Relaxed structures from a DFT study of the etch step (*O)2SiF2 + PF5(g) → (*O)SiF3 + *OPF4 (PF5 breaking the Si-O back bond) on α-quartz SiO2(0001) with 9.7 geminal silanols per nm²

They can include metastable forms, forms that only their symmetry keeps from distorting, and reference structures, such as a clean host or a free molecule. Many lattices were held, and may come from another functional. Learned potentials proposed many of the starting structures, and made any amorphous part.

A slab (7 F, 26 H, 82 O, 1 P and 35 Si atoms), relaxed in r2SCAN+rVV10 with the first 56 atoms held:
151
Lattice="12.8783 0 0 -6.4392 11.153 0 0 0 27.5" pbc="T T F"
O 4.898 0.035 6
H 0.004 0.703 6.009
O 0.299 1.628 6
H 8.283 2.296 6.009
O 8.578 3.221 6
H 3.683 3.89 6.009
O 3.978 4.815 6
H -0.916 5.483 6.009
O -0.621 6.408 6
H 7.363 7.076 6.009
O 7.658 8.001 6
H 2.764 8.669 6.009
O 3.058 9.595 6
H -1.836 10.263 6.009
H 6.634 0.006 6.192
H 2.035 1.599 6.192
H 10.314 3.192 6.192
H 5.714 4.786 6.192
H 1.115 6.379 6.192
H -3.484 7.972 6.192
H 4.794 9.565 6.192
O 7.541 0.274 6.441
O 2.942 1.867 6.441
O -1.658 3.46 6.441
O 6.621 5.053 6.441
O 2.022 6.647 6.441
O -2.578 8.24 6.441
O 5.701 9.833 6.441
Si 4.106 0.968 7.098
Si -0.493 2.562 7.098
Si 7.786 4.155 7.098
Si 3.187 5.748 7.098
Si -1.413 7.341 7.098
Si 6.866 8.935 7.098
Si 2.267 10.528 7.098
O 9.677 0.513 7.697
O 5.077 2.107 7.697
O 0.478 3.7 7.697
O 8.757 5.293 7.697
O 4.157 6.887 7.697
O -0.442 8.48 7.697
O -5.042 10.073 7.697
O -0.869 1.538 8.291
O 7.41 3.131 8.291
O 2.81 4.724 8.291
O -1.789 6.317 8.291
O 6.49 7.911 8.291
O 1.891 9.504 8.291
O -2.709 11.097 8.291
Si 10.744 0.739 8.89
Si 6.144 2.333 8.89
Si 1.545 3.926 8.89
Si -3.054 5.519 8.89
Si 5.225 7.113 8.89
Si 0.625 8.706 8.89
Si -3.974 10.299 8.89
O 6.64 0.912 9.467
O 2.033 2.514 9.498
O 10.296 4.102 9.493
O 5.702 5.69 9.477
O 1.087 7.287 9.497
O -3.498 8.882 9.487
O 4.789 10.471 9.475
O 10.049 1.57 10.087
O 5.473 3.16 10.103
O 0.852 4.762 10.089
O 9.143 6.366 10.096
O 4.54 7.944 10.094
O -0.061 9.539 10.09
O -4.65 11.132 10.097
Si 1.734 1.473 10.699
Si 10.007 3.062 10.698
Si 5.43 4.662 10.693
Si 0.81 6.251 10.707
Si -3.77 7.859 10.71
Si 4.489 9.444 10.685
Si -0.097 11.037 10.675
O 4.87 0.119 11.298
O 0.267 1.675 11.334
O 3.966 4.86 11.348
O 3.024 9.672 11.324
O 8.547 3.28 11.352
O -0.632 6.466 11.407
O 7.668 8.11 11.403
O 7.444 0.106 11.834
O -1.741 3.274 11.831
O 6.564 4.914 11.818
O 1.958 6.476 11.826
O -2.628 8.103 11.831
O 5.608 9.674 11.827
O 2.852 1.685 11.857
Si 4.184 1.007 12.454
Si -0.44 2.58 12.476
Si 7.864 4.224 12.479
Si 3.262 5.786 12.471
Si -1.352 7.397 12.521
Si 6.897 9.003 12.512
Si 2.333 10.594 12.461
O 9.811 0.563 12.957
O 5.231 2.09 13.013
O 0.633 3.685 12.961
O 8.952 5.298 12.986
O 4.323 6.877 12.988
O -0.294 8.502 13.045
O -4.979 10.163 13.057
O 3.788 0.064 13.722
O -0.841 1.7 13.769
O 7.404 3.376 13.775
O 2.82 4.916 13.765
O -1.823 6.585 13.831
O 6.471 8.134 13.797
O 1.934 9.713 13.759
Si 1.544 4.051 14.245
Si -3.916 10.378 14.226
Si 10.758 0.828 14.258
Si 6.184 2.449 14.281
Si -2.998 5.563 14.303
Si 5.24 7.207 14.29
Si 0.705 8.809 14.283
O -2.102 4.302 14.812
F -3.378 9.022 14.819
O 1.422 7.52 14.947
O 4.959 10.673 14.918
O 6.969 1.206 14.952
O 2.27 2.777 14.957
O 6 5.946 14.955
H 10.357 3.467 15.118
H 0.993 6.655 15.125
H 4.52 9.835 15.149
H 6.569 0.359 15.23
H -0.341 4.743 15.2
H 5.586 5.09 15.182
H 8.931 1.609 15.29
O 9.892 1.769 15.285
H 4.307 3.127 15.301
O 5.261 3.312 15.322
O 0.621 4.935 15.261
H 8.004 6.19 15.344
H 3.345 7.829 15.295
O 4.296 8.041 15.332
H 1.755 2.079 15.376
O -0.098 9.73 15.379
F -4.573 11.151 15.444
O 8.961 6.138 15.493
H -0.956 9.414 15.68
F -2.51 10.166 17.292
F 3.27 1.628 17.447
F 5.286 0.737 17.454
P 3.877 0.354 18.07
F -3.973 11.109 18.645
F 4.462 0.425 19.489

A slab (7 F, 26 H, 82 O, 1 P and 35 Si atoms), relaxed in r2SCAN+rVV10 with the first 56 atoms held:
151
Lattice="12.8783 0 0 -6.4392 11.153 0 0 0 27.5" pbc="T T F"
O 4.898 0.035 6
H 0.004 0.703 6.009
O 0.299 1.628 6
H 8.283 2.296 6.009
O 8.578 3.221 6
H 3.683 3.89 6.009
O 3.978 4.815 6
H -0.916 5.483 6.009
O -0.621 6.408 6
H 7.363 7.076 6.009
O 7.658 8.001 6
H 2.764 8.669 6.009
O 3.058 9.595 6
H -1.836 10.263 6.009
H 6.634 0.006 6.192
H 2.035 1.599 6.192
H 10.314 3.192 6.192
H 5.714 4.786 6.192
H 1.115 6.379 6.192
H -3.484 7.972 6.192
H 4.794 9.565 6.192
O 7.541 0.274 6.441
O 2.942 1.867 6.441
O -1.658 3.46 6.441
O 6.621 5.053 6.441
O 2.022 6.647 6.441
O -2.578 8.24 6.441
O 5.701 9.833 6.441
Si 4.106 0.968 7.098
Si -0.493 2.562 7.098
Si 7.786 4.155 7.098
Si 3.187 5.748 7.098
Si -1.413 7.341 7.098
Si 6.866 8.935 7.098
Si 2.267 10.528 7.098
O 9.677 0.513 7.697
O 5.077 2.107 7.697
O 0.478 3.7 7.697
O 8.757 5.293 7.697
O 4.157 6.887 7.697
O -0.442 8.48 7.697
O -5.042 10.073 7.697
O -0.869 1.538 8.291
O 7.41 3.131 8.291
O 2.81 4.724 8.291
O -1.789 6.317 8.291
O 6.49 7.911 8.291
O 1.891 9.504 8.291
O -2.709 11.097 8.291
Si 10.744 0.739 8.89
Si 6.144 2.333 8.89
Si 1.545 3.926 8.89
Si -3.054 5.519 8.89
Si 5.225 7.113 8.89
Si 0.625 8.706 8.89
Si -3.974 10.299 8.89
O 10.46 4.105 9.348
O 5.692 5.708 9.526
O 1.079 7.3 9.532
O -3.483 8.871 9.451
O 4.813 10.491 9.495
O 6.512 0.914 9.556
O 2.102 2.558 9.569
O 9.976 1.577 10.028
O 0.783 4.76 10.042
O 1.867 0.005 10.135
O 5.459 3.183 10.086
O 9.157 6.351 10.103
O 4.502 7.942 10.063
O -0.09 9.558 10.095
Si 10.003 3.104 10.523
Si 5.373 4.66 10.718
Si 0.729 6.228 10.699
Si -3.768 7.863 10.68
Si 4.448 9.431 10.659
Si 1.829 1.497 10.767
Si -0.139 11.024 10.779
O 8.527 3.607 10.911
O 2.971 9.669 11.242
O 0.338 1.731 11.35
O -0.731 6.471 11.348
O 7.634 8.129 11.275
O 3.896 4.813 11.35
O 4.93 0.07 11.666
O 7.493 0.138 11.833
O 11.011 3.204 11.766
O -2.671 8.127 11.833
O 5.527 9.59 11.847
O 6.477 4.886 11.894
O 1.826 6.359 11.873
O 2.931 1.668 11.98
Si 7.947 4.311 12.236
Si -0.509 2.628 12.399
Si 2.357 10.571 12.437
Si 3.108 5.626 12.512
Si -1.394 7.399 12.503
Si 6.779 8.799 12.461
Si 4.285 1.15 12.701
O 9.89 0.481 12.933
O 0.37 3.891 12.86
O 8.905 5.44 12.869
O -0.297 8.465 13.02
O 5.43 2.229 13.087
O 4.069 6.753 13.095
O 7.907 3.118 13.311
O -5.217 9.845 13.336
O 6.36 7.682 13.541
O -0.832 1.727 13.703
O 2.684 4.657 13.74
O 1.971 9.633 13.689
O -1.866 6.591 13.815
Si 6.708 2.421 14.097
O 3.889 0.542 14.244
Si 10.829 0.79 14.225
Si 1.269 4.038 14.203
Si -3.061 5.567 14.226
Si 0.715 8.79 14.243
Si 5.052 7.116 14.32
O 7.352 1.058 14.666
O -2.212 4.268 14.691
H 0.738 2.003 14.881
O 1.502 2.596 14.884
F -3.485 8.917 14.935
Si -4.888 9.629 14.89
O 5.119 10.668 14.864
H 6.891 0.25 14.985
H 10.257 3.438 15.016
O 1.39 7.546 15.001
H 5.894 5.096 15.087
H 0.971 6.66 15.145
H 4.671 9.82 15.094
H -0.449 4.922 15.24
O 0.512 5.092 15.202
O 4.267 8.238 15.211
H 9.021 1.465 15.294
O 9.973 1.684 15.291
F 4 2.579 15.317
O 6.431 3.52 15.274
O 5.495 5.957 15.323
H 8.044 6.462 15.334
H 3.309 8.066 15.26
O -0.039 9.826 15.269
O 8.904 6.05 15.463
H -0.925 9.638 15.6
F -4.92 11.043 15.558
P 3.975 1.046 15.752
F 7.079 8.735 15.807
H 5.822 3.298 15.983
F -2.46 10.69 16.274
F 5.39 1.221 16.391
F 2.933 1.392 16.828

A slab (7 F, 26 H, 82 O, 1 P and 35 Si atoms), relaxed in r2SCAN+rVV10 with the first 56 atoms held:
151
Lattice="12.8783 0 0 -6.4392 11.153 0 0 0 27.5" pbc="T T F"
O 4.898 0.035 6
H 0.004 0.703 6.009
O 0.299 1.628 6
H 8.283 2.296 6.009
O 8.578 3.221 6
H 3.683 3.89 6.009
O 3.978 4.815 6
H -0.916 5.483 6.009
O -0.621 6.408 6
H 7.363 7.076 6.009
O 7.658 8.001 6
H 2.764 8.669 6.009
O 3.058 9.595 6
H -1.836 10.263 6.009
H 6.634 0.006 6.192
H 2.035 1.599 6.192
H 10.314 3.192 6.192
H 5.714 4.786 6.192
H 1.115 6.379 6.192
H -3.484 7.972 6.192
H 4.794 9.565 6.192
O 7.541 0.274 6.441
O 2.942 1.867 6.441
O -1.658 3.46 6.441
O 6.621 5.053 6.441
O 2.022 6.647 6.441
O -2.578 8.24 6.441
O 5.701 9.833 6.441
Si 4.106 0.968 7.098
Si -0.493 2.562 7.098
Si 7.786 4.155 7.098
Si 3.187 5.748 7.098
Si -1.413 7.341 7.098
Si 6.866 8.935 7.098
Si 2.267 10.528 7.098
O 9.677 0.513 7.697
O 5.077 2.107 7.697
O 0.478 3.7 7.697
O 8.757 5.293 7.697
O 4.157 6.887 7.697
O -0.442 8.48 7.697
O -5.042 10.073 7.697
O -0.869 1.538 8.291
O 7.41 3.131 8.291
O 2.81 4.724 8.291
O -1.789 6.317 8.291
O 6.49 7.911 8.291
O 1.891 9.504 8.291
O -2.709 11.097 8.291
Si 10.744 0.739 8.89
Si 6.144 2.333 8.89
Si 1.545 3.926 8.89
Si -3.054 5.519 8.89
Si 5.225 7.113 8.89
Si 0.625 8.706 8.89
Si -3.974 10.299 8.89
O 6.642 0.912 9.467
O 2.032 2.514 9.499
O 10.296 4.103 9.494
O 5.697 5.689 9.478
O 1.093 7.288 9.496
O -3.497 8.883 9.489
O 4.792 10.47 9.467
O 10.052 1.568 10.088
O 5.47 3.159 10.102
O 0.854 4.765 10.09
O 9.144 6.367 10.096
O 4.537 7.943 10.092
O -0.063 9.538 10.09
O -4.652 11.133 10.096
Si 1.732 1.473 10.7
Si 10.007 3.061 10.698
Si 5.426 4.66 10.694
Si 0.817 6.255 10.709
Si -3.771 7.86 10.711
Si 4.485 9.444 10.677
Si -0.103 11.037 10.674
O 4.863 0.122 11.29
O 0.263 1.675 11.333
O 8.544 3.272 11.347
O 3.016 9.677 11.304
O 3.965 4.854 11.356
O -0.623 6.479 11.409
O 7.668 8.113 11.404
O 7.433 0.103 11.839
O -1.742 3.276 11.834
O 6.562 4.91 11.816
O 1.963 6.476 11.83
O -2.628 8.102 11.833
O 5.598 9.673 11.824
O 2.848 1.685 11.861
Si 4.178 0.999 12.456
Si -0.444 2.574 12.479
Si 7.859 4.213 12.473
Si 3.261 5.78 12.48
Si -1.35 7.403 12.526
Si 6.892 9.012 12.507
Si 2.327 10.587 12.452
O 9.801 0.559 12.952
O 5.226 2.078 13.022
O 0.631 3.671 12.975
O 8.947 5.288 12.979
O 4.329 6.864 12.999
O -4.996 10.184 13.042
O -0.305 8.507 13.072
O 3.782 0.047 13.714
O 1.941 9.69 13.741
O -0.853 1.692 13.767
O 7.401 3.369 13.771
O 2.81 4.914 13.774
O -1.82 6.566 13.821
O 6.468 8.145 13.797
Si -3.93 10.373 14.218
Si 10.745 0.822 14.256
Si 6.177 2.45 14.285
Si 1.54 4.043 14.258
Si -3.002 5.557 14.29
Si 5.249 7.209 14.295
Si 0.708 8.813 14.3
O -2.125 4.299 14.832
F -3.431 8.99 14.778
O 4.943 10.666 14.917
O 6.951 1.219 14.987
O 2.276 2.779 14.979
O 6.026 5.957 14.962
O 1.404 7.52 14.978
H 10.335 3.458 15.123
H 0.978 6.65 15.134
H 4.504 9.828 15.15
H 6.579 0.34 15.209
H -0.348 4.739 15.211
H 5.614 5.099 15.189
H 8.92 1.603 15.295
O 9.88 1.766 15.28
H 4.305 3.154 15.295
O 5.26 3.337 15.314
O 0.614 4.931 15.269
H 7.986 6.192 15.312
H 3.348 7.815 15.304
O 4.298 8.031 15.34
H 1.776 2.05 15.365
O -0.042 9.774 15.393
F -4.583 11.141 15.436
O 8.947 6.17 15.462
H -0.759 9.421 15.936
F -1.628 6.959 16.866
F -2.097 9.071 17.231
F -4.055 8.117 17.553
P -2.615 7.663 17.827
F -3.119 6.273 18.349
F -2.048 8.041 19.204

A slab (7 F, 26 H, 82 O, 1 P and 35 Si atoms), relaxed in r2SCAN+rVV10 with the first 56 atoms held:
151
Lattice="12.8783 0 0 -6.4392 11.153 0 0 0 27.5" pbc="T T F"
O 4.898 0.035 6
H 0.004 0.703 6.009
O 0.299 1.628 6
H 8.283 2.296 6.009
O 8.578 3.221 6
H 3.683 3.89 6.009
O 3.978 4.815 6
H -0.916 5.483 6.009
O -0.621 6.408 6
H 7.363 7.076 6.009
O 7.658 8.001 6
H 2.764 8.669 6.009
O 3.058 9.595 6
H -1.836 10.263 6.009
H 6.634 0.006 6.192
H 2.035 1.599 6.192
H 10.314 3.192 6.192
H 5.714 4.786 6.192
H 1.115 6.379 6.192
H -3.484 7.972 6.192
H 4.794 9.565 6.192
O 7.541 0.274 6.441
O 2.942 1.867 6.441
O -1.658 3.46 6.441
O 6.621 5.053 6.441
O 2.022 6.647 6.441
O -2.578 8.24 6.441
O 5.701 9.833 6.441
Si 4.106 0.968 7.098
Si -0.493 2.562 7.098
Si 7.786 4.155 7.098
Si 3.187 5.748 7.098
Si -1.413 7.341 7.098
Si 6.866 8.935 7.098
Si 2.267 10.528 7.098
O 9.677 0.513 7.697
O 5.077 2.107 7.697
O 0.478 3.7 7.697
O 8.757 5.293 7.697
O 4.157 6.887 7.697
O -0.442 8.48 7.697
O -5.042 10.073 7.697
O -0.869 1.538 8.291
O 7.41 3.131 8.291
O 2.81 4.724 8.291
O -1.789 6.317 8.291
O 6.49 7.911 8.291
O 1.891 9.504 8.291
O -2.709 11.097 8.291
Si 10.744 0.739 8.89
Si 6.144 2.333 8.89
Si 1.545 3.926 8.89
Si -3.054 5.519 8.89
Si 5.225 7.113 8.89
Si 0.625 8.706 8.89
Si -3.974 10.299 8.89
O 6.636 0.911 9.469
O 2.032 2.513 9.497
O 10.3 4.102 9.491
O 5.701 5.691 9.481
O 1.083 7.286 9.497
O -3.499 8.881 9.485
O 4.792 10.47 9.468
O 10.054 1.569 10.089
O 5.472 3.161 10.102
O 0.854 4.762 10.091
O 9.144 6.365 10.096
O 4.537 7.944 10.092
O -0.06 9.539 10.091
O -4.65 11.132 10.096
Si 1.734 1.473 10.699
Si 10.014 3.063 10.698
Si 5.431 4.661 10.697
Si 0.811 6.251 10.709
Si -3.772 7.859 10.708
Si 4.492 9.445 10.679
Si -0.102 11.037 10.677
O 4.866 0.113 11.304
O 0.267 1.673 11.336
O 3.026 9.682 11.313
O 8.554 3.28 11.351
O 3.969 4.859 11.357
O -0.63 6.459 11.414
O 7.665 8.105 11.399
O 7.439 0.109 11.837
O -1.732 3.279 11.829
O 6.566 4.907 11.821
O 1.962 6.48 11.823
O -2.626 8.104 11.825
O 5.61 9.679 11.821
O 2.851 1.686 11.858
Si 4.178 1 12.46
Si -0.436 2.579 12.48
Si 7.868 4.218 12.48
Si 3.265 5.792 12.474
Si -1.354 7.398 12.522
Si 6.9 9.007 12.505
Si 2.334 10.598 12.453
O 9.802 0.571 12.96
O 5.231 2.078 13.018
O 0.646 3.672 12.973
O 8.951 5.296 12.988
O 4.328 6.884 12.986
O -0.289 8.499 13.04
O -4.97 10.162 13.039
O 3.775 0.064 13.728
O 1.938 9.709 13.746
O -0.846 1.699 13.769
O 7.412 3.36 13.771
O 2.816 4.937 13.774
O -1.835 6.598 13.835
O 6.469 8.151 13.796
Si -3.948 10.411 14.24
Si 10.751 0.832 14.261
Si 6.169 2.468 14.284
Si 1.547 4.063 14.257
Si -3.004 5.569 14.307
Si 5.244 7.218 14.289
Si 0.708 8.813 14.277
O -2.098 4.314 14.815
F -3.442 9.081 14.908
O 4.942 10.675 14.924
O 6.897 1.237 15.04
O 2.286 2.812 14.993
O 6.011 5.964 14.954
O 1.406 7.534 14.972
H 6.552 0.326 15.146
H 10.366 3.479 15.123
H 0.984 6.659 15.129
H 4.508 9.83 15.144
H -0.35 4.758 15.194
H 5.601 5.101 15.173
H 8.934 1.623 15.313
O 9.893 1.782 15.288
H 1.79 2.058 15.334
H 4.306 3.19 15.301
O 5.258 3.389 15.285
O 0.612 4.957 15.253
H 7.991 6.196 15.342
H 3.345 7.832 15.299
O 4.295 8.051 15.327
O -0.082 9.771 15.349
F 1.775 0.085 15.385
O 8.948 6.132 15.496
H -0.872 9.437 15.791
F 4.16 1.01 16.675
F -1.952 10.142 17.481
P 4.777 0.477 17.989
F 6.276 0.15 18.072
F 5.047 1.952 18.464
F 3.883 0.221 19.213

A slab (7 F, 26 H, 82 O, 1 P and 35 Si atoms), relaxed in r2SCAN+rVV10 with the first 56 atoms held:
151
Lattice="12.8783 0 0 -6.4392 11.153 0 0 0 27.5" pbc="T T F"
O 4.898 0.035 6
H 0.004 0.703 6.009
O 0.299 1.628 6
H 8.283 2.296 6.009
O 8.578 3.221 6
H 3.683 3.89 6.009
O 3.978 4.815 6
H -0.916 5.483 6.009
O -0.621 6.408 6
H 7.363 7.076 6.009
O 7.658 8.001 6
H 2.764 8.669 6.009
O 3.058 9.595 6
H -1.836 10.263 6.009
H 6.634 0.006 6.192
H 2.035 1.599 6.192
H 10.314 3.192 6.192
H 5.714 4.786 6.192
H 1.115 6.379 6.192
H -3.484 7.972 6.192
H 4.794 9.565 6.192
O 7.541 0.274 6.441
O 2.942 1.867 6.441
O -1.658 3.46 6.441
O 6.621 5.053 6.441
O 2.022 6.647 6.441
O -2.578 8.24 6.441
O 5.701 9.833 6.441
Si 4.106 0.968 7.098
Si -0.493 2.562 7.098
Si 7.786 4.155 7.098
Si 3.187 5.748 7.098
Si -1.413 7.341 7.098
Si 6.866 8.935 7.098
Si 2.267 10.528 7.098
O 9.677 0.513 7.697
O 5.077 2.107 7.697
O 0.478 3.7 7.697
O 8.757 5.293 7.697
O 4.157 6.887 7.697
O -0.442 8.48 7.697
O -5.042 10.073 7.697
O -0.869 1.538 8.291
O 7.41 3.131 8.291
O 2.81 4.724 8.291
O -1.789 6.317 8.291
O 6.49 7.911 8.291
O 1.891 9.504 8.291
O -2.709 11.097 8.291
Si 10.744 0.739 8.89
Si 6.144 2.333 8.89
Si 1.545 3.926 8.89
Si -3.054 5.519 8.89
Si 5.225 7.113 8.89
Si 0.625 8.706 8.89
Si -3.974 10.299 8.89
O 6.639 0.912 9.466
O 2.032 2.51 9.491
O 10.297 4.103 9.494
O 5.701 5.691 9.479
O 1.082 7.285 9.497
O -3.501 8.88 9.485
O 4.791 10.473 9.476
O 10.052 1.571 10.088
O 5.471 3.161 10.102
O 0.855 4.758 10.092
O 9.142 6.365 10.095
O 4.543 7.947 10.094
O -0.061 9.54 10.089
O -4.649 11.132 10.098
Si 1.734 1.475 10.696
Si 10.012 3.063 10.701
Si 5.432 4.662 10.696
Si 0.809 6.247 10.707
Si -3.77 7.858 10.707
Si 4.5 9.446 10.689
Si -0.097 11.038 10.676
O 4.873 0.119 11.304
O 0.271 1.678 11.339
O 3.037 9.677 11.333
O 8.553 3.277 11.36
O 3.969 4.862 11.354
O -0.638 6.443 11.403
O 7.672 8.104 11.409
O 7.449 0.109 11.831
O -1.733 3.278 11.831
O 6.567 4.909 11.819
O 1.956 6.477 11.824
O -2.62 8.105 11.82
O 5.624 9.68 11.826
O 2.854 1.693 11.851
Si 4.186 1.019 12.451
Si -0.434 2.585 12.482
Si 7.868 4.221 12.484
Si 3.262 5.794 12.472
Si -1.35 7.39 12.509
Si 6.907 9.002 12.518
Si 2.338 10.603 12.461
O 9.808 0.578 12.961
O 5.234 2.105 13.001
O 0.642 3.683 12.975
O 8.954 5.299 12.986
O 4.322 6.889 12.983
O -0.269 8.484 13.007
O -4.955 10.148 13.065
O 3.787 0.092 13.729
O -0.839 1.703 13.772
O 7.406 3.376 13.783
O 2.82 4.935 13.772
O -1.832 6.605 13.832
O 6.468 8.14 13.804
O 1.933 9.728 13.762
Si -3.921 10.422 14.249
Si 10.757 0.836 14.263
Si 6.172 2.462 14.28
Si 1.545 4.071 14.259
Si -3.004 5.58 14.306
Si 5.234 7.215 14.291
Si 0.702 8.814 14.26
O -2.101 4.325 14.822
F -3.361 9.104 14.909
O 4.951 10.676 14.919
O 6.925 1.21 14.973
O 2.279 2.814 14.992
O 5.993 5.952 14.952
O 1.421 7.548 14.962
H 10.364 3.49 15.13
H 4.511 9.838 15.149
H 6.522 0.339 15.159
H -0.346 4.774 15.203
H 5.577 5.098 15.185
H 0.992 6.684 15.15
H 8.939 1.623 15.305
O 9.898 1.783 15.291
H 4.294 3.149 15.296
O 5.249 3.334 15.312
O 0.617 4.968 15.259
H 7.986 6.196 15.336
H 3.335 7.838 15.294
O 4.287 8.049 15.33
O -0.17 9.731 15.311
F 1.815 0.076 15.412
H 1.773 2.087 15.374
O 8.944 6.158 15.484
H -1.076 9.43 15.459
F -1.619 8.507 17.522
F -1.774 10.704 17.502
F 0.326 9.208 18.306
P -1.129 9.682 18.472
F -0.645 10.873 19.387
F -1.965 9.108 19.627

A slab (7 F, 26 H, 82 O, 1 P and 35 Si atoms), relaxed in r2SCAN+rVV10 with the first 56 atoms held:
151
Lattice="12.8783 0 0 -6.4392 11.153 0 0 0 27.5" pbc="T T F"
O 4.898 0.035 6
H 0.004 0.703 6.009
O 0.299 1.628 6
H 8.283 2.296 6.009
O 8.578 3.221 6
H 3.683 3.89 6.009
O 3.978 4.815 6
H -0.916 5.483 6.009
O -0.621 6.408 6
H 7.363 7.076 6.009
O 7.658 8.001 6
H 2.764 8.669 6.009
O 3.058 9.595 6
H -1.836 10.263 6.009
H 6.634 0.006 6.192
H 2.035 1.599 6.192
H 10.314 3.192 6.192
H 5.714 4.786 6.192
H 1.115 6.379 6.192
H -3.484 7.972 6.192
H 4.794 9.565 6.192
O 7.541 0.274 6.441
O 2.942 1.867 6.441
O -1.658 3.46 6.441
O 6.621 5.053 6.441
O 2.022 6.647 6.441
O -2.578 8.24 6.441
O 5.701 9.833 6.441
Si 4.106 0.968 7.098
Si -0.493 2.562 7.098
Si 7.786 4.155 7.098
Si 3.187 5.748 7.098
Si -1.413 7.341 7.098
Si 6.866 8.935 7.098
Si 2.267 10.528 7.098
O 9.677 0.513 7.697
O 5.077 2.107 7.697
O 0.478 3.7 7.697
O 8.757 5.293 7.697
O 4.157 6.887 7.697
O -0.442 8.48 7.697
O -5.042 10.073 7.697
O -0.869 1.538 8.291
O 7.41 3.131 8.291
O 2.81 4.724 8.291
O -1.789 6.317 8.291
O 6.49 7.911 8.291
O 1.891 9.504 8.291
O -2.709 11.097 8.291
Si 10.744 0.739 8.89
Si 6.144 2.333 8.89
Si 1.545 3.926 8.89
Si -3.054 5.519 8.89
Si 5.225 7.113 8.89
Si 0.625 8.706 8.89
Si -3.974 10.299 8.89
O 6.643 0.911 9.463
O 2.031 2.511 9.491
O 10.297 4.104 9.496
O 5.701 5.689 9.476
O 1.081 7.284 9.494
O -3.502 8.88 9.486
O 4.79 10.473 9.479
O 10.053 1.572 10.088
O 5.473 3.159 10.104
O 0.853 4.76 10.092
O 9.143 6.365 10.095
O 4.54 7.945 10.093
O -0.059 9.539 10.091
O -4.648 11.132 10.099
Si 1.736 1.475 10.696
Si 10.014 3.063 10.703
Si 5.432 4.661 10.694
Si 0.81 6.25 10.707
Si -3.772 7.858 10.709
Si 4.494 9.443 10.688
Si -0.095 11.039 10.674
O 4.874 0.124 11.296
O 0.272 1.675 11.338
O 3.03 9.672 11.329
O 8.556 3.276 11.365
O 3.97 4.859 11.352
O -0.63 6.459 11.414
O 7.667 8.099 11.405
O 7.448 0.109 11.832
O 2.857 1.698 11.849
O -1.728 3.278 11.831
O 6.569 4.913 11.814
O 1.962 6.481 11.818
O -2.625 8.104 11.825
O 5.615 9.669 11.831
Si 4.184 1.012 12.449
Si -0.431 2.581 12.482
Si 7.865 4.223 12.484
Si 3.265 5.795 12.467
Si -1.352 7.4 12.52
Si 6.901 8.992 12.518
Si 2.336 10.598 12.461
O 9.813 0.569 12.956
O 5.233 2.09 13.016
O 0.65 3.675 12.975
O 8.951 5.301 12.989
O 4.33 6.887 12.976
O -0.292 8.505 13.038
O -4.967 10.14 13.063
O 3.774 0.069 13.707
O -0.838 1.699 13.77
O 7.397 3.384 13.783
O 2.822 4.941 13.77
O -1.833 6.604 13.836
O 6.473 8.127 13.805
O 1.934 9.721 13.761
Si 10.758 0.832 14.259
Si 6.182 2.448 14.286
Si 1.555 4.067 14.257
Si -3.004 5.576 14.308
Si 5.235 7.205 14.289
Si 0.702 8.818 14.279
Si -3.945 10.436 14.251
O -2.102 4.319 14.819
O 1.429 7.538 14.949
O 4.949 10.674 14.924
O 6.977 1.209 14.957
O 2.306 2.819 14.987
O 5.988 5.937 14.951
F -3.408 9.137 14.966
H 10.363 3.48 15.119
H 0.998 6.677 15.142
H 4.508 9.834 15.145
H 6.576 0.352 15.204
H -0.34 4.76 15.198
H 5.57 5.087 15.19
H 8.935 1.62 15.289
O 9.896 1.782 15.281
H 1.816 2.071 15.349
H 4.295 3.12 15.284
O 5.252 3.293 15.34
O 0.622 4.955 15.258
H 7.991 6.193 15.342
H 3.335 7.829 15.285
O 4.288 8.037 15.327
F 1.765 0.126 15.376
O -0.125 9.728 15.367
O 8.949 6.156 15.49
H -1.06 9.522 15.482
F 4.404 0.487 16.456
F 3.439 1.972 17.772
P 4.405 0.8 18.026
F 5.924 1.021 17.967
F -2.593 10.543 18.286
F 4.398 1.107 19.57
